Relaxed structures: amorphous SiO2/HfO2 with an oxide layer of 75% Pr and 25% Ta

Each slab has the added oxide between SiO2 below and HfO2 above. Learned potentials melted, quenched and relaxed it. DFT then relaxed only its middle, for up to 12 steps.

A slab (Hf24O110Pr6Si24Ta2), relaxed in r2SCAN:
166
Lattice="10.5 0 0 0 10.5 0 0 0 30" pbc="T T F"
O 8.393 4.509 5.426
O 8.244 7.063 5.416
O 7.973 9.884 5.5
O 0.347 5.81 5.637
O 7.394 2.097 5.768
O 5.726 4.216 5.901
O 3.001 4.612 5.93
Si 9.213 5.822 5.952
O 9.852 1.128 6.104
Si 7.237 3.66 6.205
Si 8.248 0.815 6.277
O 0.649 3.451 6.348
Si 8.273 8.459 6.257
Si 1.443 4.853 6.44
O 4.195 2.248 6.537
Si 4.308 3.884 6.624
O 9.821 8.393 6.694
Si 0.405 1.994 6.984
O 1.873 1.411 7.235
O 1.326 9.439 7.504
Si 3.43 1.327 7.625
O 9.158 5.789 7.579
O 7.431 8.527 7.673
O 3.8 10.243 7.729
O 7.784 0.582 7.83
O 7.485 3.846 7.817
O 1.698 5.361 7.971
Si 0.031 8.687 8.097
O 4.382 4.26 8.228
O 3.086 7.684 8.291
O 10.147 2.132 8.38
Si 2.68 9.255 8.352
Si 8.338 4.94 8.675
Si 7.905 9.722 8.711
Si 1.965 6.646 8.91
O 0.535 7.417 8.967
O 9.495 9.501 9.041
O 3.798 1.893 9.097
O 9.461 4.216 9.537
Si 4.492 3.283 9.55
Si 10.381 2.942 9.756
O 2.273 9.657 9.846
O 1.386 3.544 9.902
O 7.632 5.78 9.869
O 7.048 9.757 10.065
O 5.952 2.993 10.163
O 2.275 6.084 10.399
O 3.703 3.943 10.825
Si 2.197 4.527 10.88
O 10.045 2.341 11.21
Si 8.058 5.475 11.445
Si 2.018 10.093 11.369
Si 7.022 10.143 11.647
O 2.619 1.011 11.664
Si 6.54 2.783 11.689
O 0.428 10.011 11.724
O 7.111 1.252 11.797
O 7.811 3.835 11.764
O 9.635 5.513 11.912
O 2.825 8.895 12.216
O 5.639 9.541 12.291
O 1.669 4.514 12.429
O 7.145 6.394 12.35
O 8.346 9.487 12.364
Hf 10.075 3.7 12.677
O 5.481 3.058 12.838
Si 9.875 9.695 12.903
Si 4.238 9.189 13.092
Pr 3.379 2.299 13.291
Pr 1.914 6.89 13.738
O 4.367 7.693 13.737
O 0.018 8.416 13.7
O 0.799 2.481 13.928
O 3.815 10.413 14.045
O 9.679 0.38 14.064
O 8.867 3.885 14.24
Pr 6.395 6.662 14.378
Si 0.12 1.434 14.953
O 0.452 5.998 15.476
O 3.523 2.183 15.584
O 1.061 0.416 15.769
O 3.289 5.273 15.807
O 7.979 7.638 15.849
O 2.546 7.98 15.751
O 7.041 2.156 15.911
Hf 8.347 3.649 16.037
Pr 10.062 8.706 16.02
O 5.656 9.956 16.036
O 9.909 2.258 16.191
O 7.052 5.154 16.157
Pr 3.237 10.304 16.367
O 5.348 6.937 16.739
Ta 6.898 0.523 16.769
Hf 3.295 3.516 16.919
Si 0.509 5.444 16.973
Ta 3.507 6.864 16.977
O 8.613 10.362 16.991
O 9.481 5.041 17.504
Hf 7.331 6.722 17.462
O 1.381 4.158 17.559
O 0.948 9.379 17.756
O 1.286 6.6 17.892
O 2.696 1.711 18.066
O 4.878 3.359 18.079
O 3.604 8.348 18.237
Pr 0.273 1.172 18.307
O 6.151 0.961 18.482
O 3.566 5.552 18.535
O 9.223 7.83 18.499
O 6.553 8.344 18.63
O 8.627 2.668 18.996
O 7.239 5.269 19.067
Hf 0.71 8.19 19.292
Hf 4.111 1.867 19.499
Hf 9.122 4.555 19.71
Hf 5.164 4.828 19.684
Hf 1.823 5.023 19.701
O 8.889 0.052 19.826
Hf 4.79 8.673 19.827
Hf 7.437 1.409 19.942
Hf 8.056 8.73 19.883
O 3.953 10.455 19.856
O 0.526 3.447 20.082
O 3.209 3.571 20.111
O 10.464 6.032 20.127
O 0.974 10.141 20.138
O 5.914 2.947 20.307
O 5.323 6.718 20.328
O 2.105 7.13 20.477
O 6.459 9.882 20.733
O 7.742 7.444 21.368
O 10.007 8.448 21.386
O 9.315 4.267 21.72
O 4.364 4.873 21.866
Hf 0.289 10.403 21.941
O 4.382 1.493 22.026
O 6.995 1.491 21.976
O 9.702 1.596 22.004
O 6.892 4.938 21.985
O 4.432 8.343 21.991
O 1.61 4.966 22.209
Hf 0.941 6.962 22.192
Hf 5.872 3.22 22.362
Hf 5.978 6.753 22.392
O 1.682 1.307 22.534
Hf 0.54 3.164 22.469
O 1.704 8.91 22.739
Hf 5.779 10.432 22.705
Hf 8.553 8.174 23.064
O 6.577 8.701 23.194
Hf 8.464 4.866 23.387
O 9.857 6.599 23.4
Hf 8.332 1.553 23.54
Hf 3.158 4.968 23.512
O 9.292 10.074 23.502
Hf 3.398 8.315 23.649
Hf 3.257 1.689 23.673
O 4.505 3.29 23.902
O 7.226 3.305 23.87
O 7.427 6.54 23.89
O 4.583 6.581 23.911
O 9.701 3.223 24.022
O 2.128 6.724 23.953
O 2.027 3.299 24.074
O 3.959 10.27 24.097
O 6.716 0.61 24.28

A slab (Hf24O110Pr6Si24Ta2), relaxed in r2SCAN:
166
Lattice="10.5 0 0 0 10.5 0 0 0 30" pbc="T T F"
O 4.413 2.258 5.459
O 3.94 5.146 5.509
O 2.058 3.404 5.648
O 4.41 7.723 5.763
O 2.868 0.084 5.92
O 1.858 6.798 5.918
O 5.436 10.142 5.85
Si 3.628 3.621 5.993
O 9.622 7.086 5.967
O 7.02 7.79 6.125
Si 4.308 0.776 6.208
O 0.536 1.276 6.157
Si 3.434 6.524 6.245
O 0.703 9.109 6.338
Si 5.616 8.594 6.414
O 10.113 3.799 6.489
Si 0.883 2.815 6.577
O 7.891 5.193 6.598
Si 0.564 7.515 6.595
Si 8.194 6.815 6.719
Si 1.424 10.497 6.656
O 8.135 2.381 7.31
Si 8.693 3.921 7.262
O 3.928 3.719 7.582
O 4.317 1.161 7.799
O 3.536 6.479 7.855
O 5.439 8.671 8.031
O 1.507 2.741 8.093
O 0.491 7.145 8.191
O 1.609 0.13 8.278
O 6.822 0.281 8.327
O 8.406 7.182 8.299
Si 4.563 2.6 8.536
Si 7.302 1.797 8.594
O 6.127 2.892 8.634
O 8.848 4.271 8.823
Si 1.221 1.483 9.08
Si 9.74 7.282 9.238
Si 6.03 9.64 9.181
O 10.134 1.504 9.289
Si 4.175 6.899 9.25
O 5.396 6.009 9.82
O 4.006 2.759 10.009
O 9.854 8.721 9.97
O 7.813 1.856 10.135
O 4.837 10.191 10.059
O 7.027 8.806 10.155
O 3.416 7.76 10.258
Si 8.973 4.665 10.364
O 9.759 6.088 10.363
O 1.925 1.404 10.515
Si 9.341 1.838 10.646
O 9.647 3.384 11.137
O 7.535 4.899 11.105
Si 3.074 2.354 11.279
Si 6.107 5.714 11.282
Si 9.987 9.434 11.455
O 9.501 0.552 11.601
Pr 3.328 9.68 11.693
Si 7.084 8.653 11.777
O 2.426 3.683 11.856
O 0.978 9.337 11.968
O 6.623 7.085 12.05
O 8.65 8.815 12.232
O 3.732 1.372 12.345
O 5.328 4.909 12.41
O 6.206 9.664 12.651
O 2.356 6.784 13.086
Pr 3.164 4.587 13.694
Pr 7.511 0.774 13.885
O 9.36 2.168 13.87
O 10.283 7.81 13.906
Pr 7.299 5.105 14.069
Si 1.359 7.432 14.11
O 6.857 3.101 14.871
O 1.264 3.189 14.934
O 1.943 8.776 14.924
Si 10.168 2.869 15.04
O 5.107 5.768 15.035
Si 9.255 8.087 15.153
O 8.249 9.347 15.198
O 8.539 6.647 15.379
O 9.469 4.303 15.473
O 1.341 6.383 15.453
O 4.116 3.125 15.569
O 6.223 0.756 15.859
O 10.014 1.88 16.404
Hf 5.774 2.635 16.453
O 10.224 8.108 16.504
Hf 10.19 5.74 16.712
Ta 1.755 8.225 16.738
Ta 4.734 6.164 16.765
O 3.622 7.729 16.825
Pr 2.316 2.665 16.961
O 6.345 7.193 17.101
Pr 6.642 9.494 17.128
O 3.417 4.918 17.529
O 5.917 4.689 17.709
O 4.407 1.67 17.83
O 0.569 4.189 17.943
O 1.677 9.726 17.854
O 1.264 6.79 18.004
Hf 9.348 1.539 18.186
O 8.872 6.021 18.165
O 7.45 2.325 18.27
O 8.562 10.149 18.37
Hf 7.077 6.173 18.782
O 0.837 1.532 18.859
O 5.032 9.716 19.028
O 4.841 6.587 19.111
Hf 4.197 4.559 19.366
O 2.721 3.215 19.527
Hf 4.679 1.155 19.683
O 9.353 2.896 19.806
Hf 0.751 3.613 19.803
O 7.016 8.037 19.777
Hf 1.281 10.217 19.765
O 5.397 3.027 19.905
Hf 1.244 6.89 19.971
O 10.4 8.445 19.953
O 2.658 8.44 20.125
Hf 8.603 9.239 20.146
Hf 4.616 8.19 20.173
Hf 7.381 2.876 20.259
O 6.797 5.003 20.419
O 2.97 0.499 20.52
O 6.652 0.789 20.514
O 10.447 5.434 20.483
O 2.863 5.682 20.525
O 9.909 0.302 20.559
O 1.265 1.835 22.13
O 4.766 1.833 22.128
O 8.267 1.833 22.128
O 1.265 7.086 22.137
O 4.765 7.084 22.132
O 8.27 7.082 22.135
O 1.268 4.56 22.33
O 4.766 4.559 22.328
O 8.269 4.557 22.328
O 1.268 9.808 22.327
O 4.768 9.807 22.325
O 8.272 9.806 22.327
Hf 3.018 0.422 22.613
Hf 6.52 0.42 22.612
Hf 10.019 0.422 22.614
Hf 3.017 5.674 22.62
Hf 6.519 5.671 22.619
Hf 10.018 5.674 22.621
Hf 1.267 3.086 23.716
Hf 4.767 3.084 23.713
Hf 8.268 3.084 23.714
Hf 1.268 8.338 23.72
Hf 4.769 8.337 23.716
Hf 8.27 8.336 23.718
O 3.02 1.791 24.083
O 6.518 1.792 24.081
O 10.015 1.79 24.086
O 3.017 4.232 24.143
O 6.518 4.232 24.141
O 10.018 4.231 24.143
O 3.023 7.042 24.092
O 6.515 7.043 24.087
O 10.016 7.041 24.096
O 3.017 9.484 24.14
O 6.52 9.484 24.139
O 10.02 9.483 24.143

A slab (Hf24O110Pr6Si24Ta2), relaxed in r2SCAN:
166
Lattice="10.5 0 0 0 10.5 0 0 0 30" pbc="T T F"
O 0.461 9.756 5.405
O 0.655 1.933 5.51
O 9.621 7.134 5.6
O 3.019 0.403 5.838
O 9.746 4.379 5.904
Si 1.363 0.512 6.014
Si 9.87 8.713 6.098
O 8.379 9.39 6.088
Si 10.28 2.947 6.495
Si 9.252 5.818 6.548
O 5.738 10.232 6.517
Si 4.124 10.233 6.895
O 8.962 2.128 7.033
O 7.651 5.815 6.953
O 4.944 6.432 7.031
O 3.642 8.702 6.956
Si 7.14 9.61 7.145
O 2.16 6.698 7.494
O 1.25 0.537 7.631
O 0.056 8.493 7.551
O 4.992 3.611 7.682
Si 6.43 6.566 7.746
Si 3.674 7.267 7.666
O 0.745 3.134 7.811
O 6.796 8.162 7.809
O 10.139 5.967 7.904
Si 0.728 7.141 8.147
O 7.773 0.113 8.259
O 4.055 0.388 8.389
Si 8.644 1.46 8.485
Si 0.999 1.764 8.667
Si 4.655 3.613 9.156
O 10.052 1.336 9.311
O 6.143 5.999 9.267
O 3.961 7.389 9.261
O 7.703 2.37 9.513
O 2.206 1.802 9.715
O 0.972 7.337 9.718
Si 3.674 1.07 9.773
O 4.022 4.812 10.04
O 4.682 2.31 10.088
Si 4.761 6.264 10.097
O 9.366 3.724 10.935
O 3.787 0.033 10.99
Si 7.933 2.99 10.993
O 1.085 5.095 11.18
Si 1.284 6.733 11.181
O 6.821 4.158 11.379
O 5.375 6.464 11.617
O 2.737 7.099 11.711
Si 0.04 4.142 11.939
O 8.017 6.48 12.055
O 0.071 7.304 12.135
O 7.943 1.904 12.208
Si 6.683 5.582 12.156
Si 4.099 0.415 12.549
O 0.73 2.788 12.484
O 5.579 1.046 12.672
O 3.168 1.734 12.858
Si 9.392 6.55 12.928
O 7.595 9.775 12.967
Si 7.113 0.793 13.065
O 9.856 4.977 13.185
Si 1.753 2.093 13.492
O 3.881 9.657 13.487
Pr 3.87 7.435 13.634
O 6.289 5.423 13.721
O 1.224 0.771 14.223
O 1.846 6.063 14.285
O 9.175 7.274 14.345
O 7.256 1.001 14.731
O 2.011 3.233 14.682
Si 2.343 4.805 15.097
Pr 7.824 9.079 15.083
O 3.944 4.787 15.323
Hf 6.029 4.537 15.472
O 5.681 8.082 15.527
Si 0.622 0.461 15.712
O 5.415 2.584 15.741
O 10.423 9.501 15.688
O 7.714 3.424 15.877
Pr 0.471 7.326 15.888
O 2.841 8.049 15.931
O 10.016 1.58 15.99
Ta 7.057 1.718 16.546
O 1.596 4.781 16.574
O 1.897 0.68 16.793
Pr 3.46 2.615 16.756
Pr 9.864 3.631 16.836
O 9.213 5.936 16.845
Hf 4.394 8.524 16.893
O 8.036 0.062 17.047
O 5.348 0.051 17.11
O 6.007 5.507 17.113
O 8.255 2.352 18.146
O 5.913 2.203 18.291
O 4.022 7.15 18.516
O 3.862 4.327 18.556
O 0.156 7.276 18.579
O 3.581 9.664 18.626
O 0.162 9.829 18.616
O 0.332 1.914 18.688
Hf 8.836 6.183 18.75
Hf 9.028 0.526 18.77
Pr 1.937 5.689 18.79
O 7.13 7.44 18.777
O 3.514 1.652 18.877
Hf 1.81 0.415 18.975
Ta 5.176 0.426 19.017
O 10.202 4.578 19.12
Hf 5.565 5.679 19.051
O 7.488 4.741 19.315
O 7.064 0.07 19.379
Hf 7.046 2.893 19.995
Hf 0.275 3.052 20.334
Hf 3.714 3.148 20.297
Hf 3.623 8.278 20.288
Hf 0.165 8.431 20.252
Hf 7.179 8.646 20.368
O 8.991 9.613 20.415
O 1.98 4.172 20.471
O 5.436 4.186 20.499
O 1.915 9.511 20.468
O 5.247 9.52 20.456
O 8.888 1.996 20.629
O 1.832 1.66 20.744
O 5.352 1.678 20.696
O 1.959 7.023 20.714
O 5.352 6.974 20.739
O 8.963 7.063 20.705
O 0.15 2.898 22.39
O 3.647 2.9 22.387
O 7.149 2.901 22.387
O 3.65 8.15 22.385
O 0.152 8.151 22.383
O 7.153 8.151 22.384
O 0.149 0.371 22.583
O 3.649 0.373 22.58
O 7.151 0.375 22.581
O 0.147 5.623 22.584
O 3.65 5.623 22.582
O 7.148 5.623 22.582
Hf 1.899 1.487 22.871
Hf 5.4 1.487 22.869
Hf 8.901 1.488 22.872
Hf 1.899 6.737 22.867
Hf 5.399 6.738 22.868
Hf 8.897 6.737 22.869
Hf 0.148 4.151 23.973
Hf 3.649 4.15 23.972
Hf 7.147 4.151 23.971
Hf 0.149 9.398 23.971
Hf 3.649 9.401 23.969
Hf 7.15 9.401 23.969
O 1.899 2.855 24.344
O 5.398 2.854 24.342
O 8.9 2.856 24.344
O 1.899 8.105 24.338
O 5.402 8.107 24.339
O 8.899 8.106 24.34
O 1.9 0.046 24.397
O 5.399 0.047 24.394
O 8.899 0.047 24.398
O 1.899 5.296 24.395
O 5.399 5.297 24.396
O 8.895 5.296 24.398

A slab (Hf24O110Pr6Si24Ta2), relaxed in r2SCAN:
166
Lattice="10.5 0 0 0 10.5 0 0 0 30" pbc="T T F"
O 3.448 8.718 5.316
O 6.03 9.548 5.446
O 0.634 7.739 5.471
O 8.596 8.468 5.804
O 4.009 0.845 5.912
Si 2.166 7.961 6.042
Si 4.506 9.771 6.027
O 7.993 0.663 6.077
O 9.42 3.087 6.196
Si 7.485 9.611 6.218
O 9.349 5.873 6.287
O 2.666 6.396 6.268
O 3.148 3.468 6.38
Si 9.773 7.464 6.36
O 10.472 0.589 6.462
Si 9.185 1.55 6.755
Si 3.411 1.947 6.975
Si 9.834 4.478 7.001
Si 2.521 4.906 6.976
O 0.948 4.583 7.15
O 1.863 9.152 7.156
Si 1.078 0.036 7.517
O 2.069 1.305 7.633
O 4.611 9.432 7.625
O 7.209 9.273 7.781
O 10.144 7.732 7.937
O 4.399 2.02 8.272
O 3.348 5.159 8.333
O 8.902 1.745 8.356
O 9.188 4.302 8.49
Si 5.838 8.989 8.579
O 0.243 10.16 8.857
O 5.655 7.423 8.968
Si 9.311 2.947 9.347
Si 10.104 8.732 9.273
Si 4.854 1.187 9.632
O 5.737 10.268 9.623
O 0.291 2.554 9.843
Si 3.24 5.074 9.939
O 8.742 9.207 10.097
O 2.217 6.268 10.192
O 7.351 6.009 10.413
Si 5.878 6.56 10.358
O 3.548 0.711 10.49
O 5.712 2.256 10.509
O 8.232 3.216 10.531
O 4.722 5.41 10.505
O 0.431 8.041 10.462
O 2.573 3.737 10.605
O 3.019 8.603 10.898
Si 1.046 3.312 11.089
Si 1.821 7.51 11.077
O 7.731 0.944 11.439
Si 7.071 2.413 11.371
O 0.123 4.547 11.438
Si 8.555 10.074 11.458
O 5.675 7.551 11.65
Si 3.454 10.007 11.57
Pr 8.536 5.21 12.103
O 9.981 10.448 12.171
O 1.077 2.163 12.285
O 4.848 9.861 12.425
O 7.593 9.218 12.498
O 1.648 7.032 12.598
O 2.239 10.324 12.589
O 6.966 3.306 12.717
Si 6.009 8.733 12.672
Si 0.849 0.656 12.838
O 10.008 7.912 13.755
O 10.309 5.326 13.895
Si 0.623 6.778 13.851
O 7.321 6.011 14.106
O 5.97 8.315 14.23
O 0.649 0.393 14.399
Pr 9.107 9.735 14.834
Pr 6.029 4.102 14.953
O 1.663 6.724 15.099
Si 6.737 7.138 15.152
O 9.387 2.253 15.426
O 3.979 3.063 15.354
Hf 9.918 4.27 15.516
Pr 2.11 9.324 15.677
O 6.511 1.906 15.938
O 5.614 6.393 16.043
O 7.82 7.965 16.063
O 1.281 3.675 16.172
O 8.027 4.151 16.308
O 0.086 8.952 16.282
O 2.824 0.826 16.618
Ta 2.835 2.686 16.696
Ta 8.075 2.187 16.791
O 10.251 5.719 16.784
Hf 1.874 5.853 16.976
O 2.767 7.568 17.258
O 8.783 0.477 17.382
O 3.43 4.584 17.484
Pr 9.45 7.799 17.859
Pr 4.87 7.607 18.26
O 3.171 2.364 18.707
O 8.322 2.837 18.677
O 5.925 9.81 18.82
O 6.005 5.547 18.864
O 0.988 5.556 18.861
O 0.641 9.723 18.865
O 0.337 2.441 19.041
O 5.638 2.478 19.053
Hf 9.719 0.577 19.221
Hf 4.452 4.24 19.298
O 3.448 9.341 19.348
Hf 4.436 0.671 19.374
Hf 9.738 4.295 19.4
O 8.742 6.081 19.371
O 8.687 9.149 19.571
O 3.658 6.259 19.73
Hf 1.798 2.422 20.488
Hf 7.079 2.523 20.492
Hf 7.098 5.82 20.498
Hf 1.803 9.547 20.455
Hf 7.036 9.591 20.482
O 8.229 0.883 20.578
Hf 1.955 5.883 20.586
O 3.023 4.03 20.713
O 3.01 0.832 20.785
O 6.249 7.694 20.82
O 8.334 4.103 20.852
O 1.043 7.696 20.947
O 0.492 0.697 21.005
O 5.712 0.738 21.006
O 0.508 4.227 21.008
O 5.769 4.215 21.031
O 1.739 2.467 22.668
O 6.989 2.457 22.669
O 1.741 5.956 22.662
O 6.99 5.959 22.666
O 1.741 9.459 22.667
O 6.991 9.453 22.668
O 4.463 2.457 22.861
O 9.711 2.462 22.859
O 4.465 5.957 22.858
O 9.714 5.959 22.855
O 4.465 9.456 22.859
O 9.716 9.462 22.861
Hf 0.332 4.211 23.149
Hf 0.332 7.708 23.146
Hf 0.329 0.712 23.151
Hf 5.58 0.706 23.152
Hf 5.58 4.208 23.151
Hf 5.583 7.706 23.152
Hf 2.995 2.458 24.25
Hf 2.996 5.956 24.247
Hf 8.248 5.957 24.249
Hf 2.996 9.455 24.249
Hf 8.245 2.459 24.252
Hf 8.246 9.457 24.25
O 1.702 0.714 24.621
O 6.952 0.707 24.622
O 1.704 4.214 24.624
O 6.955 4.211 24.622
O 1.704 7.708 24.618
O 6.955 7.708 24.625
O 4.143 0.705 24.674
O 9.393 0.71 24.677
O 4.145 4.207 24.675
O 9.396 4.209 24.674
O 4.145 7.706 24.675
O 9.396 7.707 24.671

A slab (Hf24O110Pr6Si24Ta2), relaxed in r2SCAN:
166
Lattice="10.5 0 0 0 10.5 0 0 0 30" pbc="T T F"
O 0.962 0.732 5.542
O 6.463 9.793 5.488
O 8.982 10.395 5.549
O 8.366 7.775 5.726
O 3.79 0.089 5.77
O 9.45 2.54 5.79
O 7.145 3.904 5.869
Si 9.97 1.032 6.149
O 9.337 5.275 6.099
Si 7.912 9.303 6.067
O 4.889 5.607 6.172
O 4.597 8.189 6.216
Si 5.062 9.721 6.326
Si 2.286 0.317 6.406
O 4.737 3.018 6.412
Si 8.681 3.822 6.437
Si 5.747 4.28 6.604
Si 9.066 6.73 6.781
Si 4.341 6.861 7.077
O 0.046 7.358 7.111
O 1.889 9.407 7.117
O 2.49 1.681 7.279
O 2.732 6.909 7.423
Si 3.699 2.698 7.602
Si 1.471 7.931 7.675
O 7.829 9.237 7.701
O 9.979 0.842 7.765
O 5.452 10.163 7.865
O 8.011 6.479 8.041
O 8.748 3.639 8.057
O 3.157 4.156 8.142
O 6.177 4.528 8.155
O 5.326 6.929 8.387
O 4.516 2.015 8.821
O 0.675 4.201 8.781
Si 6.609 5.971 8.761
Si 6.807 9.943 8.755
O 7.765 0.664 9.294
Si 9.402 0.753 9.272
Si 9.729 3.683 9.332
O 1.172 8.06 9.299
Si 2.17 4.151 9.416
O 9.81 2.157 9.976
O 6.307 9.2 10.072
O 10.062 9.995 10.088
O 2.395 2.77 10.245
O 2.707 5.381 10.323
O 6.716 6.134 10.33
Si 3.899 1.964 10.366
O 9.177 4.621 10.481
Si 0.38 8.665 10.565
O 3.4 0.523 10.862
O 10.005 7.535 11.411
O 4.666 2.703 11.569
O 1.433 9.149 11.749
Si 6.54 9.337 11.654
Si 3.29 5.567 11.819
Si 6.209 6.514 11.792
O 3.097 7.15 12.042
O 8.072 8.963 11.976
O 4.997 5.498 12.122
O 5.722 8.004 12.219
O 6.156 0.116 12.496
Pr 8.801 4.021 12.546
Si 8.79 7.63 12.514
Pr 2.132 0.982 12.636
O 7.683 6.348 12.552
Si 2.38 8.313 12.828
O 2.733 4.54 12.868
O 10.226 2.22 12.985
O 3.291 9.469 13.462
Pr 4.586 3.555 13.784
O 10.211 5.252 13.779
O 10.465 10.258 13.866
O 1.588 7.701 14.106
O 9.077 7.804 14.082
O 3.923 1.401 14.418
O 7.044 3.472 14.423
Pr 5.247 10.136 14.438
Ta 10.051 1.58 14.703
Hf 0.113 8.67 14.904
O 1.259 1.289 15.277
Si 10.004 4.973 15.329
O 8.367 0.92 15.43
O 9.971 3.349 15.555
O 3.017 3.919 15.602
O 5.441 5.383 15.609
O 8.452 5.472 15.693
Ta 6.964 4.38 16.028
O 0.484 5.764 16.42
Pr 2.914 1.934 16.625
O 5.468 2.554 16.821
Pr 3.354 5.626 16.823
O 0.509 9.142 16.772
O 6.029 10.228 16.899
Hf 7.359 1.319 17.085
O 7.737 3.256 17.438
O 5.224 5.101 18.212
O 8.922 0.535 18.28
O 1.431 0.921 18.427
O 3.106 3.674 18.448
O 8.665 5.452 18.354
Hf 10.492 6.127 18.354
O 4.187 8.219 18.41
Hf 0.166 9.903 18.531
O 4.068 0.954 18.601
O 9.712 7.971 18.708
Hf 5.161 2.977 18.843
Hf 5.318 9.839 18.771
O 6.535 1.428 19.148
O 1.977 6.437 19.1
O 0.303 4.432 19.459
Si 5.704 5.659 19.653
O 6.696 6.884 19.705
O 1.686 9.355 19.899
O 6.99 9.492 19.864
O 6.513 4.246 20.03
Hf 8.653 4.37 19.995
Hf 3.054 7.888 20.015
Hf 2.657 0.819 20.096
Hf 8.316 7.917 20.149
Hf 8.145 0.76 20.172
Hf 2.167 4.041 20.191
O 9.103 2.496 20.562
O 4.118 2.624 20.6
O 4.36 6.055 20.55
O 4.178 9.675 20.603
O 9.472 9.712 20.59
O 1.504 2.352 20.663
O 9.369 6.177 20.7
O 2.965 0.849 22.269
O 8.218 0.855 22.255
O 2.966 4.338 22.276
O 8.218 4.351 22.255
O 2.968 7.837 22.268
O 8.22 7.848 22.252
O 5.492 7.847 22.449
O 0.243 0.851 22.464
O 5.489 0.851 22.453
O 0.243 4.349 22.468
O 5.49 4.349 22.458
O 0.246 7.851 22.459
Hf 9.627 2.601 22.747
Hf 9.629 6.101 22.743
Hf 4.375 9.597 22.746
Hf 9.63 9.601 22.744
Hf 4.371 2.599 22.755
Hf 4.373 6.097 22.754
Hf 6.959 0.851 23.837
Hf 6.962 4.351 23.84
Hf 6.961 7.85 23.835
Hf 1.711 0.847 23.855
Hf 1.709 4.346 23.86
Hf 1.71 7.846 23.853
O 3.002 2.591 24.233
O 8.249 2.604 24.212
O 3.001 6.095 24.228
O 8.25 6.104 24.207
O 3.002 9.592 24.217
O 8.249 9.601 24.205
O 0.558 2.598 24.284
O 5.81 2.6 24.274
O 0.558 6.101 24.28
O 5.811 6.104 24.274
O 0.559 9.598 24.281
O 5.811 9.601 24.267
